Relaxed structures: amorphous Zn42Zr30In28 oxide

A learned potential made each cell by melting and quenching, and DFT then relaxed it at 0 K.

A cell of the glass, with its volume free (In12O59Zn17Zr12), relaxed in r2SCAN+rVV10:
100
Lattice="10.8504 0 0 0 10.8504 0 0 0 10.8504" pbc="T T T"
O 10.367 2.565 0.188
O 8.664 5.937 0.166
Zn 10.618 6.011 0.176
O 8.309 0.659 0.361
Zr 4.898 8.382 0.413
Zr 1.498 9.098 0.762
O 5.12 1.316 1.119
Zr 10.255 0.797 1.23
In 8.141 7.791 1.314
In 7.262 4.591 1.559
O 6.468 9.13 1.618
In 3.215 0.776 1.691
O 3.532 9.557 1.667
In 6.854 0.324 1.838
Zn 10.397 3.718 1.79
In 2.489 5.763 1.825
O 0.315 5.435 2.002
O 4.228 6.965 1.967
O 1.037 10.623 2.112
O 8.591 3.219 2.311
O 1.717 7.762 2.489
O 7.218 6.432 2.635
O 9.713 8.306 2.56
O 5.491 4.201 2.666
O 9.026 0.305 2.856
O 0.13 2.223 2.961
Zn 5.423 5.912 3.526
Zr 3.644 8.513 3.466
O 2.703 1.244 3.623
O 2.428 4.532 3.632
In 10.848 6.885 3.57
O 6.719 1.268 3.652
Zr 8.78 2.096 4.048
Zn 9.276 9.57 3.977
O 4.784 10.071 4.048
Zn 1.066 10.599 4.009
Zn 5.711 2.926 4.076
Zn 7.772 6.981 4.441
Zr 1.396 2.669 4.564
O 4.052 6.872 4.597
O 2.462 9.494 4.804
Zn 6.588 10.464 4.8
O 7.595 3.487 4.857
O 7.709 8.878 4.893
O 9.463 6.226 4.958
O 10.662 9.94 5.313
O 10.321 2.275 5.436
O 4.296 2.432 5.382
Zr 2.633 5.561 5.414
O 1.197 6.986 5.403
Zr 3.722 0.442 5.451
O 6.465 5.955 5.476
O 8.273 0.715 5.72
O 1.773 1.241 6.016
O 1.321 4.128 6.009
Zr 7.656 4.617 6.523
O 5.547 10.839 6.478
In 1.747 8.742 6.637
Zn 10.35 6.43 6.742
Zr 10.058 0.565 6.759
Zn 7.976 8.844 6.798
O 3.854 5.098 6.926
Zn 5.24 6.621 6.938
Zn 6.955 1.241 7.086
O 6.523 3.106 7.248
In 4.457 3.22 7.348
O 3.065 10.308 7.287
Zn 0.039 3.452 7.396
O 9.488 4.769 7.414
O 3.55 7.668 7.547
O 6.397 8.146 7.681
O 9.124 7.562 7.83
In 4.817 9.431 7.989
O 8.853 10.18 7.983
O 0.617 10.327 8.035
O 9.73 2.004 8.15
O 0.784 7.548 8.065
O 6.608 5.487 8.153
O 4.087 1.455 8.422
O 1.566 2.78 8.536
Zr 2.146 0.859 8.665
O 6.993 1.191 9.026
Zn 2.394 7.028 9.097
Zr 10.267 8.903 9.071
In 7.616 6.971 9.174
O 4.277 3.784 9.61
Zn 2.363 3.996 9.672
Zn 7.49 10.287 9.697
In 8.586 2.404 9.835
Zn 5.702 4.999 9.809
O 5.501 9.795 9.911
In 5.362 1.97 10.053
O 8.417 8.652 10.238
O 2.998 8.338 10.379
O 2.401 0.518 10.616
O 6.929 3.538 10.583
O 1.909 5.561 10.572
O 5.927 6.78 10.556
O 0.273 7.79 10.65
O 10.777 10.255 10.681

A cell of the glass, with its volume free (In12O62Zn18Zr13), relaxed in r2SCAN+rVV10:
105
Lattice="10.9741 0 0 0 10.9741 0 0 0 10.9741" pbc="T T T"
Zr 7.616 1.344 0.082
O 5.732 2.058 0.061
O 1.021 3.703 0.107
O 4.811 7.578 0.131
Zn 2.993 0.271 0.194
O 1.096 10.863 0.352
Zn 9.983 3.443 0.491
Zn 5.997 3.875 0.497
Zn 3.439 6.259 0.461
O 0.452 7.04 0.55
In 6.544 6.761 0.843
O 7.934 3.224 0.862
O 4.342 4.67 1.316
Zr 1.551 8.873 1.373
In 2.659 3.432 1.503
O 10.196 9.404 1.591
Zr 8.017 9.451 1.712
O 3.255 10.157 1.833
O 7.04 0.407 1.908
Zn 0.294 0.69 1.884
O 2.961 7.427 2.093
O 10.082 4.507 2.22
Zn 10.483 6.354 2.198
O 6.388 8.302 2.347
O 6.79 5.386 2.393
O 9.816 1.627 2.585
Zn 8.237 4.032 2.582
O 8.924 7.512 2.59
O 1.747 1.957 2.673
In 4.497 8.87 2.891
O 1.871 4.818 2.969
Zn 5.146 4.603 3.125
O 1.089 10.136 3.101
Zn 0.43 3.494 3.278
O 0.63 7.513 3.388
In 6.137 1.297 3.583
O 8.457 9.911 3.568
In 2.707 0.434 3.686
Zn 7.686 6.725 3.714
Zr 10.361 9.139 3.777
O 4.741 2.805 3.873
Zr 2.346 6.481 4.02
O 4.721 10.713 4.096
O 7.887 3.096 4.2
Zr 9.407 1.601 4.519
O 4.129 5.397 4.577
O 3.529 8.16 4.689
O 10.86 2.88 5.004
O 7.418 0.614 5.104
O 10.282 10.836 5.055
O 6.918 5.869 5.164
O 9.328 8.016 5.29
In 7.745 9.43 5.499
Zn 5.251 6.791 5.724
O 5.886 8.645 5.664
O 2.589 10.954 5.716
O 1.419 6.04 5.834
Zr 4.299 3.733 5.928
Zr 7.909 4.31 6.013
O 2.544 2.943 6.098
Zr 4.157 9.759 6.144
Zn 0.831 4.126 6.155
O 6.129 2.915 6.268
O 9.738 5.132 6.31
Zr 10.475 7.025 6.679
O 8.755 2.418 6.805
O 0.431 8.923 6.772
Zr 7.014 1.218 7.037
Zn 1.908 1.26 6.997
Zn 10.344 10.541 6.956
O 4.362 5.645 7.101
O 5.192 0.219 7.269
O 8.323 10.391 7.301
Zn 2.641 6.24 7.701
O 3.382 8.636 7.749
O 7.214 4.789 7.811
O 0.145 1.017 7.972
O 0.84 3.906 8.146
O 9.059 7.373 8.078
O 4.38 3.239 8.314
In 10.017 2.848 8.423
O 0.885 6.83 8.368
Zn 5.396 4.879 8.618
In 1.339 8.894 8.633
O 2.802 1.077 8.702
O 6.261 8.419 8.733
O 6.962 1.35 9.031
In 8.169 9.142 8.994
In 8.162 5.917 9.248
Zr 4.792 1.409 9.307
In 2.407 3.18 9.312
O 10.382 9.455 9.435
Zr 4.532 8.756 9.541
O 2.837 5.417 9.738
O 9.706 4.639 9.766
Zn 10.866 0.34 9.881
In 0.676 5.528 9.998
O 4.67 10.576 10.25
O 9.616 1.803 10.261
O 6.363 5.351 10.255
O 2.406 8.728 10.408
O 8.221 7.557 10.786
O 8.064 10.291 10.786
O 3.311 2.17 10.931
Zn 10.046 8.25 10.921

A cell of the glass, with its volume free (In12O62Zn18Zr13), relaxed in r2SCAN+rVV10:
105
Lattice="11.0048 0 0 0 11.0048 0 0 0 11.0048" pbc="T T T"
Zn 6.984 8.729 0.043
O 3.135 6.562 0.278
Zn 0.554 1.64 0.414
Zr 3.638 2.658 0.535
Zr 1.433 7.6 0.732
O 10.382 8.226 0.732
O 5.325 8.322 0.73
In 4.004 10.044 0.826
Zr 6.917 0.974 0.92
O 1.562 3.182 1.027
In 9.453 6.283 1.076
In 9.83 10.276 1.104
O 5.653 2.438 1.324
O 0.632 5.815 1.37
Zr 4.893 6.29 1.451
O 3.352 1.082 1.685
O 3.842 4.385 1.706
O 0.371 0.429 2.042
O 8.611 0.904 1.966
Zn 1.911 4.566 2.358
O 1.593 8.456 2.508
O 6.303 10.471 2.531
O 6.26 5.36 2.741
Zn 5.617 3.534 2.916
O 3.587 10.03 2.906
O 9.009 5.951 3.038
O 9.403 9.371 3.063
O 4.549 7.481 3.161
Zn 0.311 1.736 3.516
Zn 8.072 10.747 3.462
Zr 3.258 1.019 3.69
In 0.454 9.704 3.736
Zr 5.169 9.344 3.836
O 7.133 2.677 3.948
O 1.951 2.818 3.866
Zn 2.647 7.571 3.876
O 2.196 5.65 3.959
Zn 9.276 7.622 3.983
In 8.499 4.174 4.09
O 4.464 2.659 4.416
Zn 6.091 6.342 4.372
O 1.678 0.218 4.56
O 9.925 2.361 4.699
O 0.197 7.822 4.798
Zn 0.468 5.941 4.912
O 4.624 0.006 5.072
Zr 2.992 4.112 5.195
In 6.124 1.489 5.344
O 6.031 8.102 5.338
O 7.49 10.819 5.343
O 9.836 5.024 5.469
O 4.571 5.558 5.508
O 3.299 8.546 5.452
O 10.492 10.414 5.601
O 7.194 5.154 5.676
Zn 9.158 0.795 5.797
O 8.55 7.805 5.761
O 1.348 4.726 6.313
Zn 10.298 8.673 6.421
Zn 1.053 0.144 6.484
In 10.694 3.205 6.534
Zr 4.356 7.367 6.683
Zn 3.707 10.231 6.836
O 1.275 1.965 6.985
O 3.806 3.669 7.005
Zr 5.793 4.367 7.001
Zr 8.696 5.981 7.011
Zr 7.207 9.096 6.958
O 6.304 2.415 7.183
O 9.312 1.688 7.522
O 10.352 7.117 7.623
O 5.151 8.973 7.587
O 1.89 9.976 7.811
O 4.023 0.835 7.857
O 2.809 6.848 7.975
O 7.461 7.381 7.985
O 9.117 9.554 7.965
O 10.127 4.526 8.086
In 0.92 5.78 8.133
O 5.192 5.927 8.128
O 6.994 10.875 8.149
O 7.529 4.672 8.31
In 2.696 2.481 8.383
Zr 5.679 1.206 8.86
Zn 2.245 8.41 8.913
Zr 8.959 0.363 9.08
O 1.95 4.395 9.393
In 8.878 3.415 9.452
Zn 6.889 6.232 9.48
In 9.89 8.243 9.513
In 3.838 5.384 9.62
Zn 1.471 10.792 9.602
O 4.462 3.066 9.665
O 0.777 7.256 9.737
O 7.442 1.839 10.005
O 10.611 10.276 9.987
O 2.221 1.442 10.185
O 10.09 1.788 10.156
O 8.229 7.266 10.576
O 5.287 0.252 10.691
O 2.413 9.322 10.693
O 5.681 5.592 10.772
O 8.042 10.29 10.847
Zn 0.594 4.438 10.883
O 9.665 4.579 10.956

A cell of the glass, with its volume free (In12O60Zn18Zr12), relaxed in r2SCAN+rVV10:
102
Lattice="10.8799 0 0 0 10.8799 0 0 0 10.8799" pbc="T T T"
O 3.275 7.812 0.045
In 6.246 1.707 0.094
In 1.129 1.182 0.168
O 10.503 2.746 0.151
Zn 3.501 9.73 0.151
O 7.83 3.234 0.292
Zn 4.835 6.708 0.488
Zn 0.794 4.172 0.798
O 4.979 0.021 0.892
O 9.277 5.846 0.977
O 2.437 2.968 1.061
Zr 7.588 5.003 1.247
O 0.436 8.209 1.159
Zr 6.475 9.497 1.179
O 2.385 10.787 1.289
O 7.484 0.588 1.415
Zn 1.826 6.754 1.483
O 10.596 0.435 1.749
In 9.161 1.955 1.734
O 3.784 5.576 1.759
O 5.543 2.878 1.864
O 5.323 8.038 1.93
Zn 9.773 7.468 2.112
O 8.09 8.68 2.179
Zr 3.779 3.613 2.472
O 0.905 5.111 2.473
In 1.038 9.722 2.49
Zn 3.841 0.212 2.847
O 8.57 3.768 2.837
O 6.493 5.701 2.901
O 2.554 7.794 3.071
Zn 6.519 1.485 3.161
Zn 8.949 10.216 3.191
Zr 4.264 6.813 3.416
O 8.519 1.188 3.735
O 9.178 6.291 3.74
O 10.413 8.941 3.681
O 3.344 2.01 3.759
O 5.582 10.804 3.791
In 7.513 7.555 3.949
Zr 10.574 4.785 3.971
O 2.349 10.356 4.072
O 3.917 4.803 4.198
Zr 7.219 4.378 4.317
O 0.143 2.742 4.394
O 5.594 7.887 4.641
O 6.147 2.813 4.697
Zn 2.296 8.538 4.891
O 8.036 9.35 4.908
In 1.639 1.253 4.973
O 0.933 5.523 5.303
Zr 9.381 1.875 5.448
Zn 4.419 2.282 5.457
O 3.494 7.008 5.532
O 8.905 4.025 5.57
O 6.982 5.916 5.624
O 10.589 0.319 5.67
In 9.963 9.06 5.747
In 6.416 10.458 5.704
Zr 2.802 5.016 6.025
O 2.613 3.006 6.242
O 1.079 8.586 6.337
O 7.898 0.962 6.545
O 9.539 7 6.646
Zr 5.354 7.07 6.556
O 5.126 1.082 6.858
O 2.109 0.608 6.967
O 4.721 5.066 7.064
Zr 8.484 5.407 7.125
Zn 0.534 6.796 7.055
O 6.181 8.958 7.208
Zn 1.263 2.349 7.684
O 10.19 2.303 7.698
O 1.861 5.569 7.747
O 9.231 9.42 7.686
Zn 6.643 1.931 7.783
In 1.602 9.803 8.026
O 7.297 3.781 8.059
O 6.901 6.441 8.11
Zn 3.691 1.101 8.204
In 9.4 0.418 8.283
O 4.18 7.413 8.259
In 7.816 8.295 8.69
O 9.619 5.057 8.776
Zn 4.955 9.128 8.783
Zr 5.659 4.806 8.881
O 1.07 8.024 8.964
O 3.444 10.234 9.1
O 7.842 1.312 9.347
O 2.221 2.027 9.333
O 5.165 2.676 9.447
In 9.066 3.169 9.429
Zr 2.557 6.637 9.356
O 0.24 10.736 9.532
O 3.84 5.05 9.801
O 9.172 7.927 10.14
O 6.415 9.062 10.104
Zn 3.33 3.288 10.213
Zn 10.189 6.289 10.162
Zn 10.749 8.966 10.329
O 1.159 5.755 10.644
O 6.317 5.665 10.68

A cell of the glass, with its volume free (In10O58Zn17Zr13), relaxed in r2SCAN+rVV10:
98
Lattice="10.8395 0 0 0 10.8395 0 0 0 10.8395" pbc="T T T"
Zr 8.839 6.941 0.017
O 6.338 2.895 0.211
O 7.761 0.068 0.293
In 3.283 0.217 0.282
O 9.668 2.354 0.298
O 10.477 5.769 0.427
Zn 3.393 7.666 0.462
O 1.611 1.483 0.589
O 1.496 8.079 0.633
Zn 4.542 3.863 0.692
O 7.17 8.143 0.95
O 7.899 5.391 1.053
O 10.377 10.443 1.113
Zr 6.213 1.269 1.462
O 9.591 7.95 1.615
In 6.119 6.461 1.653
Zr 10.707 1.458 1.766
O 4.223 1.251 1.89
Zr 8.538 9.67 1.886
O 4.282 7.3 2.146
O 3.783 4.289 2.354
Zn 0.546 7.78 2.374
O 6.533 10.346 2.433
Zn 8.127 4.229 2.597
Zn 3.181 2.485 2.94
O 6.983 2.496 2.945
O 1.292 5.945 2.87
O 9.612 2.862 3.149
O 1.269 2.287 3.18
O 9.15 0.25 3.277
Zr 3.253 6.056 3.312
O 6.679 5.592 3.48
In 0.21 4.377 3.667
O 9.277 5.395 3.788
O 0.638 9.323 3.788
O 8.176 8.732 3.851
In 6.119 9.578 4.274
Zn 5.784 4.066 4.406
O 4.108 10.176 4.436
Zr 8.276 1.849 4.523
O 4.27 2.724 4.658
Zr 8.138 6.745 4.67
O 2.689 7.489 4.671
O 4.296 5.408 4.96
Zr 9.781 9.681 4.97
Zn 0.824 1.809 5.062
Zr 2.291 9.406 5.098
O 6.741 0.532 5.328
O 9.905 7.568 5.295
O 1.262 3.811 5.418
O 6.131 7.837 5.367
O 7.329 3.357 5.538
O 9.923 0.953 5.584
In 4.378 0.985 5.689
Zn 3.244 3.978 5.732
O 2.147 0.62 5.843
Zn 4.275 7.167 6.022
O 0.531 9.418 6.484
O 7.819 6.051 6.578
Zn 0.308 7.472 6.684
O 8.457 9.41 6.728
O 3.23 8.774 6.822
O 9.8 3.704 6.976
Zn 7.334 0.162 7.227
Zr 7.944 4.175 7.372
In 6.853 7.812 7.415
Zr 0.837 4.114 7.513
O 2.977 4.514 7.51
In 0.919 0.284 7.725
O 4.41 0.967 7.704
O 5.062 6.784 7.813
O 0.758 6.183 7.871
O 1.228 2.233 8.14
O 6.077 9.678 8.154
O 7.613 1.747 8.34
O 6.031 4.073 8.31
Zn 9.332 9.072 8.431
In 3.966 9.788 8.399
Zr 4.31 5.247 8.828
In 5.554 2.115 9.039
O 10.158 10.706 9.044
O 8.604 4.985 9.259
O 7.81 8.001 9.301
O 2.134 10.375 9.369
O 0.919 4.321 9.626
O 10.403 7.927 9.609
Zn 8.855 1.132 9.785
Zn 1.974 2.669 9.912
O 3.826 3.243 9.86
Zr 0.992 6.448 9.94
O 2.984 6.307 9.958
Zn 7.048 4.491 10.287
In 6.385 9.45 10.275
O 5.257 0.558 10.415
Zn 9.952 4.07 10.416
O 4.286 9.108 10.465
Zn 0.511 9.599 10.478
O 5.398 5.547 10.724

A cell of the glass, with its volume free (In12O59Zn17Zr12), relaxed in r2SCAN+rVV10:
100
Lattice="10.8005 0 0 0 10.8005 0 0 0 10.8005" pbc="T T T"
O 8.624 1.111 0.114
In 10.07 10.315 0.422
Zn 9.599 2.746 0.573
O 7.88 5.526 0.597
O 0.215 8.409 0.594
O 2.985 2.785 0.713
O 5.561 7.754 0.728
Zr 3.646 7.042 0.798
O 8.318 9.032 0.918
In 1.172 4.32 1.003
Zr 9.365 7.113 1.146
O 4.821 5.316 1.158
Zn 1.822 1.202 1.346
O 5.804 2.535 1.256
O 3.239 10.554 1.547
Zn 1.736 9.225 1.592
O 0.422 2.541 1.794
O 10.581 5.695 1.828
Zr 7.314 1.387 1.945
O 8.536 3.101 2.196
Zr 4.198 3.637 2.199
O 0.47 10.622 2.231
O 6.047 10.672 2.213
In 6.621 8.678 2.319
O 2.336 7.463 2.364
In 7.468 4.816 2.707
O 7.706 6.934 2.678
O 2.43 4.504 2.772
Zn 10.107 2.032 3.246
Zn 0.703 6.651 3.243
O 8.869 0.504 3.301
O 10.078 7.996 3.386
In 4.197 10.61 3.428
O 4.001 1.927 3.509
O 5.561 4.445 3.651
O 4.96 8.578 3.657
Zn 10.349 9.871 3.753
O 6.94 1.927 4.021
Zn 3.187 7.818 4.003
O 8.711 5.156 4.39
O 7.465 9.175 4.536
O 2.54 9.654 4.491
In 1.718 3.916 4.626
In 8.471 7.278 4.636
O 0.936 5.795 4.94
O 0.087 2.632 4.987
Zr 7.781 0.303 5.13
Zr 5.234 2.437 5.068
O 3.642 3.877 5.319
O 5.566 0.288 5.448
Zn 5.711 8.689 5.501
Zr 4.907 5.566 5.553
O 3.541 7.037 5.686
O 9.891 10.381 5.685
In 8.823 3.714 5.769
O 6.535 6.87 5.848
O 6.524 3.922 6.014
Zn 0.235 1.075 6.231
O 8.385 1.859 6.508
In 2.528 9.156 6.492
O 9.192 7.454 6.639
In 0.221 6.393 6.74
O 1.905 0.305 7.043
O 4.852 2.1 7.096
O 4.557 9.223 7.163
O 9.843 4.673 7.311
Zn 9.864 9.199 7.307
O 7.405 10.493 7.278
O 4.727 5.088 7.446
Zn 7.611 6.653 7.509
O 0.901 8.367 7.569
Zr 5.483 0.263 7.767
Zr 6.076 3.537 7.981
O 10.541 1.677 8.135
Zn 0.334 3.688 8.348
O 1.396 5.811 8.297
Zr 8.614 0.972 8.484
O 2.18 3.152 8.55
O 7.413 4.921 8.687
Zn 5.028 8.176 8.749
Zr 1.911 1.207 8.823
O 6.769 1.766 8.867
In 3.19 4.959 8.905
O 6.869 7.413 9.097
O 9.244 9.914 9.076
O 3.889 0.815 9.329
Zn 9.162 5.141 9.48
O 4.338 6.616 9.577
O 5.776 9.903 9.569
O 5.056 3.99 9.705
In 1.043 7.449 9.662
O 9.765 6.883 9.887
Zn 7.543 9.045 9.905
O 10.477 3.913 10.197
Zr 6.166 5.805 10.349
O 0.993 0.496 10.407
Zn 4.622 2.231 10.486
O 2.811 8.578 10.451
Zn 4.183 10.093 10.72
O 2.212 5.767 10.764
